Relaxed structures: P-31m PbSb2O6(11-20) on P63/mmc InSe(0001)

2 cells of PbSb2O6(11-20) on 7 of InSe(0001), with [1-10-1] along [5-4-10]; the film is strained by +0.2% and −0.5% in the plane and +0.1% along its normal. The learned potential PET-MAD placed the film on the substrate, for up to three pairs of terminations. DFT then relaxed up to 6 Å on each side of the interface, with the rest of the substrate held and the rest of the film rigid, and the same atoms of each slab alone.

The interface (42 In, 84 O, 14 Pb, 28 Sb and 42 Se atoms), relaxed in r2SCAN+rVV10:
210
Lattice="-2.0128 10.4589 0 -8.0513 -6.9726 0 0 0 56" pbc="T T F"
Se -8.045 -4.643 6.596
Se -6.032 -1.156 6.596
Se -2.006 -1.156 6.596
Se -8.045 2.33 6.596
Se -4.019 2.33 6.596
Se -6.032 5.816 6.596
Se -2.006 5.816 6.596
In -8.045 -2.317 7.866
In -4.02 -2.317 7.866
In -6.033 1.17 7.866
In -2.007 1.17 7.866
In -8.045 4.656 7.866
In -4.02 4.656 7.866
In -2.007 8.142 7.866
In -8.051 -2.324 10.664
In -4.026 -2.324 10.664
In -6.038 1.162 10.664
In -2.013 1.162 10.664
In -8.051 4.648 10.664
In -4.026 4.648 10.664
In -2.013 8.135 10.664
Se -8.051 -4.648 11.931
Se -6.038 -1.162 11.931
Se -2.013 -1.162 11.931
Se -8.051 2.324 11.931
Se -4.026 2.324 11.931
Se -6.038 5.811 11.931
Se -2.013 5.811 11.931
Se -8.051 -2.324 15.06
Se -4.026 -2.324 15.06
Se -6.038 1.162 15.06
Se -2.013 1.162 15.06
Se -8.051 4.648 15.06
Se -4.026 4.648 15.06
Se -2.013 8.135 15.06
In -8.051 -4.648 16.328
In -6.038 -1.162 16.328
In -2.013 -1.162 16.328
In -8.051 2.324 16.328
In -4.026 2.324 16.328
In -6.038 5.811 16.328
In -2.013 5.811 16.328
In -8.051 -4.648 19.119
In -6.038 -1.162 19.119
In -2.013 -1.162 19.119
In -8.051 2.324 19.119
In -4.026 2.324 19.119
In -6.038 5.811 19.119
In -2.013 5.811 19.119
Se -8.051 -2.324 20.387
Se -4.026 -2.324 20.387
Se -6.038 1.162 20.387
Se -2.013 1.162 20.387
Se -8.051 4.648 20.387
Se -4.026 4.648 20.387
Se -2.013 8.135 20.387
Se -8.051 -4.648 23.516
Se -6.038 -1.162 23.516
Se -2.013 -1.162 23.516
Se -8.051 2.324 23.516
Se -4.026 2.324 23.516
Se -6.038 5.811 23.516
Se -2.013 5.811 23.516
In -8.051 -2.315 24.794
In -4.027 -2.323 24.77
In -6.038 1.165 24.806
In -2.013 1.164 24.794
In -8.054 4.639 24.752
In -4.022 4.646 24.778
In -2.016 8.135 24.785
In -4.04 -2.331 27.541
In -8.029 4.615 27.51
In -8.034 -2.258 27.591
In -6.022 1.171 27.626
In -2.022 1.179 27.593
In -4.031 4.648 27.567
In -2.047 8.13 27.581
Se -7.991 -4.622 28.741
Se -2.05 -1.155 28.826
Se -6.074 5.791 28.78
Se -6 -1.159 28.862
Se -8.09 2.318 28.855
Se -4.007 2.343 28.887
Se -2.035 5.82 28.864
O -8.06 -2.107 31.288
O -1.24 1.613 31.294
O -6.138 3.395 31.302
O -4.87 6.652 31.337
O -6.684 0.49 31.78
Pb -7.443 -4.173 32.127
O -1.546 -1.257 32.106
Pb -4.326 4.545 32.196
Sb -7.255 2.307 32.329
Sb -3.164 -2.342 32.439
Sb -8.244 -0.585 32.356
Sb -2.254 0.559 32.442
O -3.94 -0.494 32.498
O -8.955 1.27 32.562
O -4.842 -3.014 33.317
O -8.166 3.823 33.307
O -1.852 5.754 33.316
O -3.17 2.089 33.376
O -7.461 -1.063 34.092
O -6.356 2.184 34.078
O -8.575 -3.722 34.237
O -1.307 0.516 34.163
O -4.452 7.619 34.192
O -5.534 4.949 34.251
Pb -2.363 8.777 34.845
Pb -5.432 0.067 34.998
Sb -2.042 2.159 35.007
Sb -7.067 3.838 34.958
Sb -1.008 5.067 34.968
Sb -6.059 6.759 34.998
O -5.598 -4.8 35.559
O -2.57 3.985 35.572
O -4.628 -2.095 36.028
O -3.479 1.252 36.046
O -8.502 2.955 36.017
O -1.577 6.66 36.012
O -7.96 -2.139 36.623
O -6.059 3.335 36.615
O -1.036 1.65 36.656
O -4.976 6.54 36.663
O -1.919 -1.161 37.003
O -6.951 0.582 37.003
Pb -6.987 -4.286 37.646
Sb -3.465 -2.251 37.644
Sb -8.497 -0.508 37.644
Sb -2.458 0.652 37.644
Sb -7.49 2.396 37.644
Pb -3.968 4.43 37.646
O -4.006 -0.438 38.283
O -9.038 1.306 38.283
O -4.943 -3.137 38.655
O -3.069 2.265 38.653
O -8.101 4.008 38.653
O -1.923 5.579 38.655
O -7.522 -1.074 39.294
O -1.345 0.493 39.294
O -6.377 2.236 39.294
O -4.503 7.642 39.294
O -8.46 -3.776 39.662
O -5.441 4.939 39.662
Sb -9 -1.962 40.303
Pb -5.477 0.072 40.305
Sb -1.955 2.106 40.303
Sb -6.987 3.85 40.303
Sb -5.981 6.753 40.303
Pb -2.458 8.788 40.305
O -2.496 3.92 40.942
O -7.528 5.664 40.942
O -4.579 -2.093 41.311
O -3.433 1.221 41.313
O -8.465 2.964 41.313
O -1.56 6.623 41.311
O -7.887 -2.122 41.952
O -0.981 1.541 41.952
O -6.013 3.284 41.952
O -4.868 6.594 41.952
O -1.919 -1.161 42.321
O -6.951 0.582 42.321
Pb -6.987 -4.286 42.964
Sb -3.465 -2.251 42.961
Sb -8.497 -0.508 42.961
Sb -2.458 0.652 42.961
Sb -7.49 2.396 42.961
Pb -3.968 4.43 42.964
O -4.006 -0.438 43.601
O -9.038 1.306 43.601
O -4.943 -3.137 43.972
O -3.069 2.265 43.97
O -8.101 4.008 43.97
O -1.923 5.579 43.972
O -7.508 -1.087 44.585
O -1.325 0.495 44.584
O -6.357 2.238 44.584
O -4.489 7.628 44.585
O -8.462 -3.776 44.989
O -5.443 4.94 44.989
Sb -8.97 -1.96 45.628
Sb -1.933 2.085 45.628
Sb -6.965 3.828 45.628
Sb -5.951 6.756 45.628
Pb -5.546 0.096 45.653
Pb -2.527 8.811 45.653
O -2.451 3.903 46.362
O -7.483 5.646 46.362
O -4.642 -2.051 46.521
O -3.509 1.22 46.519
O -8.541 2.963 46.519
O -1.623 6.665 46.521
O -7.851 -1.966 47.264
O -1.05 1.395 47.263
O -6.082 3.138 47.263
O -4.831 6.75 47.264
O -1.981 -1.141 48.015
O -7.013 0.602 48.015
Sb -3.691 -2.167 48.242
Sb -8.723 -0.424 48.242
Sb -2.69 0.723 48.242
Sb -7.722 2.467 48.242
Pb -6.55 -4.439 48.533
Pb -3.53 4.277 48.533
O -4.251 -0.355 48.819
O -9.283 1.388 48.819
O -4.741 -3.235 49.36
O -2.853 2.212 49.359
O -7.885 3.955 49.359
O -1.722 5.481 49.36

The strained slab of P-31m PbSb2O6(11-20) alone (84 O, 14 Pb and 28 Sb atoms), relaxed in r2SCAN+rVV10:
126
Lattice="-2.0128 10.4589 0 -8.0513 -6.9726 0 0 0 32" pbc="T T F"
O -8.142 -2.048 6.969
O -1.227 1.653 6.969
O -6.259 3.397 6.969
O -5.123 6.667 6.97
O -1.695 -1.233 7.544
O -6.727 0.51 7.543
Pb -7.499 -4.104 7.794
Pb -4.479 4.611 7.794
Sb -3.268 -2.303 8.079
Sb -8.3 -0.56 8.079
Sb -2.27 0.58 8.079
Sb -7.302 2.323 8.079
O -3.983 -0.441 8.277
O -9.014 1.302 8.277
O -4.914 -2.953 9.043
O -3.163 2.107 9.044
O -8.194 3.851 9.044
O -1.894 5.764 9.043
O -7.497 -1.061 9.8
O -1.329 0.477 9.8
O -6.36 2.22 9.8
O -4.478 7.654 9.8
O -8.583 -3.729 9.923
O -5.564 4.987 9.923
Pb -5.425 0.058 10.631
Pb -2.405 8.774 10.631
Sb -2.046 2.131 10.676
Sb -7.079 3.874 10.676
Sb -1.034 5.055 10.676
Sb -6.066 6.798 10.676
O -5.589 -4.766 11.286
O -2.57 3.95 11.287
O -4.62 -2.067 11.728
O -3.478 1.229 11.728
O -8.51 2.972 11.729
O -1.6 6.649 11.728
O -7.972 -2.143 12.325
O -1.032 1.619 12.325
O -6.064 3.362 12.325
O -4.954 6.573 12.325
O -1.919 -1.157 12.702
O -6.952 0.586 12.702
Pb -6.988 -4.281 13.345
Sb -3.466 -2.247 13.342
Sb -8.498 -0.504 13.342
Sb -2.459 0.657 13.342
Sb -7.491 2.4 13.342
Pb -3.968 4.434 13.345
O -4.007 -0.433 13.982
O -9.039 1.31 13.982
O -4.943 -3.132 14.353
O -3.07 2.269 14.351
O -8.102 4.012 14.351
O -1.924 5.583 14.353
O -7.523 -1.069 14.992
O -1.346 0.498 14.992
O -6.378 2.241 14.992
O -4.504 7.646 14.992
O -8.461 -3.772 15.36
O -5.442 4.944 15.36
Sb -9.001 -1.958 16.001
Pb -5.478 0.077 16.003
Sb -1.956 2.111 16.001
Sb -6.988 3.854 16.001
Sb -5.982 6.758 16.001
Pb -2.459 8.792 16.003
O -2.497 3.925 16.64
O -7.529 5.668 16.64
O -4.58 -2.089 17.01
O -3.434 1.226 17.012
O -8.466 2.969 17.012
O -1.56 6.627 17.01
O -7.888 -2.117 17.651
O -0.981 1.545 17.651
O -6.013 3.289 17.651
O -4.868 6.599 17.651
O -1.919 -1.157 18.019
O -6.952 0.586 18.019
Pb -6.988 -4.281 18.662
Sb -3.466 -2.247 18.66
Sb -8.498 -0.504 18.66
Sb -2.459 0.657 18.66
Sb -7.491 2.4 18.66
Pb -3.968 4.434 18.662
O -4.007 -0.433 19.299
O -9.039 1.31 19.299
O -4.943 -3.132 19.67
O -3.07 2.269 19.668
O -8.102 4.012 19.668
O -1.924 5.583 19.67
O -7.509 -1.083 20.284
O -1.326 0.5 20.283
O -6.358 2.243 20.283
O -4.49 7.633 20.284
O -8.463 -3.771 20.687
O -5.444 4.945 20.687
Sb -8.971 -1.956 21.326
Sb -1.934 2.089 21.326
Sb -6.966 3.832 21.326
Sb -5.951 6.76 21.326
Pb -5.547 0.1 21.352
Pb -2.527 8.816 21.352
O -2.451 3.907 22.06
O -7.483 5.65 22.06
O -4.643 -2.046 22.219
O -3.51 1.224 22.218
O -8.542 2.967 22.218
O -1.623 6.669 22.219
O -7.851 -1.962 22.962
O -1.051 1.4 22.962
O -6.083 3.143 22.962
O -4.832 6.754 22.962
O -1.981 -1.136 23.713
O -7.013 0.607 23.713
Sb -3.691 -2.163 23.94
Sb -8.723 -0.42 23.94
Sb -2.691 0.728 23.94
Sb -7.723 2.471 23.94
Pb -6.551 -4.435 24.232
Pb -3.531 4.281 24.232
O -4.252 -0.351 24.517
O -9.284 1.392 24.517
O -4.742 -3.231 25.058
O -2.854 2.217 25.057
O -7.886 3.96 25.057
O -1.723 5.485 25.058
